Relaxed structures: Fm-3m Ir(111) on P3221 SiO2(10-10)

4 cells of Ir(111) on 1 of SiO2(10-10), with [1-21] along [1-210]; the film is strained by +3.8% and −0.7% in the plane and −0.7% along its normal. The learned potential PET-MAD placed the film on the substrate, for up to three pairs of terminations. DFT then relaxed up to 6 Å on each side of the interface, with the rest of the substrate held and the rest of the film rigid, and the same atoms of each slab alone.

The interface (Ir24O30Si15), relaxed in r2SCAN+rVV10:
69
Lattice="4.874 0 0 0 5.3827 0 0 0 48" pbc="T T F"
O 4.473 4.505 7.176
Si 4.843 3.753 8.427
O 4.135 2.419 8.969
O 1.075 4.196 9.523
O 2.128 1.178 10.113
Si 3.595 1.794 10.359
Si 1.16 5.38 10.634
O 4.555 0.599 10.865
O 3.562 2.972 11.461
O 1.696 4.76 12.018
Si 2.619 3.579 12.621
O 1.676 2.396 13.185
O 3.544 4.193 13.786
O 4.529 1.19 14.354
Si 1.132 1.794 14.58
Si 3.569 0 14.88
O 2.092 0.604 15.106
O 1.107 2.984 15.674
O 4.112 4.779 16.273
Si 0.173 3.588 16.841
O 4.112 2.398 17.409
O 1.107 4.193 18.007
O 2.092 1.19 18.575
Si 3.569 1.794 18.801
Si 1.132 0 19.101
O 4.529 0.604 19.327
O 3.544 2.984 19.895
O 1.675 4.779 20.493
Si 2.61 3.588 21.062
O 1.675 2.398 21.63
O 3.544 4.193 22.228
O 4.529 1.19 22.796
Si 1.132 1.794 23.022
Si 3.566 0 23.322
O 2.088 0.603 23.548
O 1.118 2.993 24.114
O 4.084 4.757 24.717
Si 0.122 3.538 25.262
O 4.044 2.264 25.646
O 0.999 4.118 26.494
O 1.971 1.132 26.998
Si 3.452 1.801 27.077
Si 1.065 5.279 27.635
O 4.386 0.589 27.735
O 3.594 3.127 27.969
Ir 3.927 0.57 29.931
Ir 3.87 3.263 29.929
Ir 1.464 4.661 29.871
Ir 1.474 1.967 29.984
Ir 0.651 0.597 32.094
Ir 3.087 1.938 32.076
Ir 0.611 3.29 32.07
Ir 3.089 4.631 32.07
Ir 2.243 0.595 34.274
Ir 4.669 1.934 34.276
Ir 2.25 3.285 34.281
Ir 4.694 4.629 34.272
Ir 3.851 0.593 36.479
Ir 1.414 1.938 36.479
Ir 3.851 3.284 36.479
Ir 1.414 4.63 36.479
Ir 0.585 0.592 38.664
Ir 3.022 1.938 38.664
Ir 0.585 3.283 38.664
Ir 3.022 4.629 38.664
Ir 2.186 0.59 40.802
Ir 4.623 1.935 40.802
Ir 2.186 3.281 40.802
Ir 4.623 4.627 40.802

The strained slab of Fm-3m Ir(111) alone (Ir24), relaxed in r2SCAN+rVV10:
24
Lattice="4.874 0 0 0 5.3827 0 0 0 24" pbc="T T F"
Ir 3.937 0.572 6.576
Ir 1.5 1.918 6.576
Ir 3.937 3.264 6.576
Ir 1.5 4.609 6.576
Ir 0.642 0.572 8.721
Ir 3.079 1.918 8.721
Ir 0.642 3.264 8.721
Ir 3.079 4.61 8.721
Ir 2.25 0.573 10.906
Ir 4.687 1.918 10.906
Ir 2.25 3.264 10.906
Ir 4.687 4.61 10.906
Ir 3.869 0.574 13.111
Ir 1.431 1.919 13.111
Ir 3.869 3.265 13.111
Ir 1.431 4.611 13.111
Ir 0.602 0.573 15.297
Ir 3.039 1.919 15.297
Ir 0.602 3.264 15.297
Ir 3.039 4.61 15.297
Ir 2.203 0.571 17.434
Ir 4.64 1.917 17.434
Ir 2.203 3.262 17.434
Ir 4.64 4.608 17.434
